Relaxed structures from a DFT study of an O vacancy near the interface of amorphous HfO2 on amorphous Al2O3

They can include metastable forms and reference structures, such as a clean host or a free molecule. Learned potentials proposed many of the starting structures, and made any amorphous part.

A reaction's end (Al52H2Hf40O157, charge +2), relaxed in HSE06:
251
Lattice="11 0 0 0 11 0 0 0 23.3476" pbc="T T T"
Al 7.688 5.731 0.005
Al 3.268 7.289 0.085
O 0.737 4.592 0.175
Hf 10.944 6.632 0.284
O 2.267 0.292 0.442
Hf 1.167 9.567 0.373
Hf 4.811 2.276 0.46
O 9.71 3.027 0.524
O 3.687 5.614 0.624
O 6.952 7.242 0.625
Hf 8.187 1.787 0.786
Hf 7.938 8.931 1.132
Hf 4.488 10.049 1.053
O 1.639 7.729 1.232
O 9.888 8.194 1.184
O 4.36 7.92 1.409
O 8.528 10.933 1.446
O 0.995 2.058 1.649
O 7.428 5.011 1.617
O 5.039 3.77 1.936
Hf 5.324 5.88 1.9
O 6.242 9.828 1.93
O 4.33 1.097 1.964
O 10.145 5.657 2.026
Hf 0.063 3.855 2.198
O 0.663 10.032 2.279
O 6.977 1.744 2.509
O 3.205 9.966 2.597
Hf 2.314 0.822 2.731
O 1.637 4.492 3.069
Hf 2.837 8.018 3.132
Hf 10.575 8.484 3.144
O 8.39 9.078 3.196
Hf 8.409 5.3 3.357
O 3.873 6.315 3.364
Hf 7.354 10.941 3.435
O 6.572 6.494 3.52
O 9.542 3.526 3.553
Hf 5.323 2.672 3.658
O 1.076 7.34 3.759
O 3.505 1.869 4.104
O 9.398 7.012 4.162
O 7.084 3.954 4.327
O 9.002 0.623 4.428
O 1.274 0.914 4.432
O 4.55 4.259 4.597
Hf 2.659 5.125 4.644
Hf 7.475 7.95 4.767
O 6.397 9.774 4.818
O 3.247 8.559 4.973
O 10.708 9.228 4.994
O 6.506 1.522 5.057
Hf 8.426 2.54 5.061
Hf 10.783 0.161 5.477
O 1.91 3.498 5.551
Hf 5.747 5.57 5.643
O 7.779 6.019 5.702
O 5.78 7.584 5.899
O 1.378 6.052 6.03
Hf 10.587 7.188 6.028
O 4.201 0.267 6.06
Hf 2.658 1.634 6.076
O 10.094 5.096 6.095
Hf 4.668 9.287 6.058
O 10.306 2.111 6.179
O 8.59 8.574 6.265
O 3.848 5.814 6.51
O 1.436 0.039 6.796
O 4.379 2.811 6.927
O 8.124 3.191 6.909
Hf 0.659 4.128 6.997
Hf 5.676 1.234 7.153
O 0.95 8.222 7.273
O 7.75 0.828 7.427
O 9.918 10.648 7.407
O 6.331 5.042 7.518
Hf 8.471 5.129 7.47
Hf 7.942 9.84 7.573
Hf 2.572 6.965 7.655
O 5.897 10.134 7.699
O 1.654 2.438 7.815
O 9.66 6.901 7.834
O 3.723 8.702 7.851
Hf 9.431 1.798 8.067
Hf 0.682 9.951 8.325
O 10.103 3.805 8.391
O 1.516 5.337 8.383
Hf 4.889 4.058 8.536
O 3.92 0.811 8.671
O 6.025 2.378 8.841
O 0.043 0.83 9.342
O 4.131 5.907 9.282
O 8.403 9.211 9.352
Hf 4.319 9.943 9.419
O 8.418 5.473 9.536
Hf 2.253 1.672 9.597
O 3.243 3.52 9.665
O 2.155 10.343 9.723
Hf 9.471 7.328 9.831
O 2.236 7.322 9.874
O 0.012 8.706 9.877
O 8.902 2.174 9.972
O 5.804 8.475 9.998
Hf 2.221 5.239 10.255
O 5.912 10.956 10.408
O 0.848 3.769 10.546
Hf 9.685 4.03 10.471
O 5.709 4.008 10.675
Hf 5.61 1.91 10.774
Hf 4.558 7.146 10.834
O 10.592 6.048 10.969
Hf 7.283 9.585 11.053
O 3.747 1.516 11.239
O 3.648 8.947 11.226
Hf 10.258 0.811 11.256
Hf 1.538 8.877 11.293
O 8.447 7.864 11.497
O 1.329 1.433 11.574
O 8.336 0.211 11.737
Al 6.713 4.832 11.787
O 6.21 6.525 11.926
O 8.404 4.459 11.995
O 3.185 6.004 11.964
O 10.216 2.659 12.085
O 0.037 10.102 12.093
Al 0.911 3.151 12.21
O 6.541 1.987 12.58
Al 2.768 1.192 12.709
Al 10.73 6.267 12.731
O 1.094 7.449 12.816
Al 7.517 7.327 12.953
O 6.861 9.065 12.993
O 0.626 4.765 13.092
Al 8.176 1.266 13.272
O 2.287 2.928 13.342
O 2.14 10.475 13.255
O 4.286 0.575 13.582
O 6.617 4.577 13.575
O 9.068 6.32 13.59
Al 2.661 6.662 13.58
O 9.854 0.681 13.694
Al 8.392 4.496 13.906
Al 0.374 10.644 13.872
Al 5.688 1.445 14.027
O 3.481 8.217 14.065
O 8.644 2.764 14.24
O 4.299 5.89 14.297
Al 3.573 10.034 14.287
O 7.053 0.411 14.492
Al 5.218 4.485 14.522
Al 1.472 4.129 14.627
O 6.724 7.282 14.722
Al 6.845 9.637 14.671
O 0.9 1.21 14.884
Al 10.229 2.067 14.894
Al 4.857 7.515 15.001
O 5.289 2.813 15.127
O 1.949 5.864 15.08
O 10.858 9.566 15.207
O 10.789 3.796 15.341
O 5.176 9.468 15.325
H 6.254 5.579 15.559
O 8.239 9.082 15.636
O 8.35 5.177 15.815
O 3.14 10.934 15.784
O 2.329 3.274 15.941
Al 8.206 7.194 15.887
Al 2.224 1.439 16.036
H 5.801 5.252 16.081
O 9.758 1.1 16.315
O 10.003 6.994 16.274
Al 9.381 10.321 16.307
Al 10.252 5.138 16.453
Al 0.093 8.383 16.506
O 4.317 7.127 16.688
Al 5.809 2.485 16.844
Al 2.392 6.219 16.821
Al 4.384 10.453 17.011
O 7.552 2.764 17.055
O 1.656 7.855 17.206
O 5.259 0.95 17.321
Al 7.656 4.558 17.41
O 0.837 5.308 17.357
O 5.709 4.146 17.496
O 7.268 7.007 17.48
Al 8.654 1.551 17.555
O 10.39 9.638 17.627
O 8.055 10.908 17.601
Al 2.017 3.585 17.697
O 2.477 1.77 17.77
Al 5.575 7.609 17.849
O 9.559 4.45 17.986
O 3.187 4.968 17.996
O 5.527 9.364 17.973
O 2.954 10.175 18.18
Al 4.791 4.943 18.715
Al 2.115 8.74 18.683
Al 6.931 10.178 18.705
O 0.884 3.551 19.044
O 9.174 2.017 19.145
Al 0.01 5.153 19.14
Al 2.698 0.631 19.238
O 7.58 5.043 19.157
O 5.275 6.56 19.232
Al 10.701 10.388 19.217
Al 7.965 6.869 19.308
O 9.712 6.824 19.503
O 7.62 8.747 19.486
O 0.861 0.654 19.551
Al 8.808 3.786 19.643
O 0.679 9.019 19.689
O 3.051 7.995 19.943
O 1.061 6.347 19.977
O 6.715 0.361 20.062
Al 0.941 2.301 20.241
O 2.714 2.122 20.266
O 5.08 4.335 20.373
O 9.428 10.703 20.372
Al 8.251 1.22 20.511
Al 10.937 7.628 20.47
O 3.746 10.732 20.541
O 10.149 4.298 20.655
O 7.754 2.948 20.787
Al 2.593 6.451 20.851
O 7.204 6.931 21.028
Al 3.677 3.229 21.133
Al 5.629 6.088 21.062
O 2.744 4.716 21.185
Al 7.177 8.666 21.202
Al 3.918 8.98 21.157
Al 5.299 0.294 21.255
O 5.617 9.375 21.441
O 5.088 2.163 21.467
Al 6.36 3.438 21.614
O 4.253 7.011 21.757
O 0.461 2.447 21.949
Al 9.44 10.516 22.123
O 10.922 8.186 22.172
O 8.455 0.966 22.276
Al 10.355 3.934 22.419
O 6.342 5.048 22.38
O 1.859 6.546 22.502
O 8.254 9.263 22.457
O 9.373 5.568 22.793
O 3.109 9.059 22.816
O 10.911 10.957 22.933
O 3.202 3.106 22.961
Al 2.466 4.769 22.989
O 5.241 0.335 23.054
Al 0.927 1.422 23.334
O 6.69 2.74 23.278
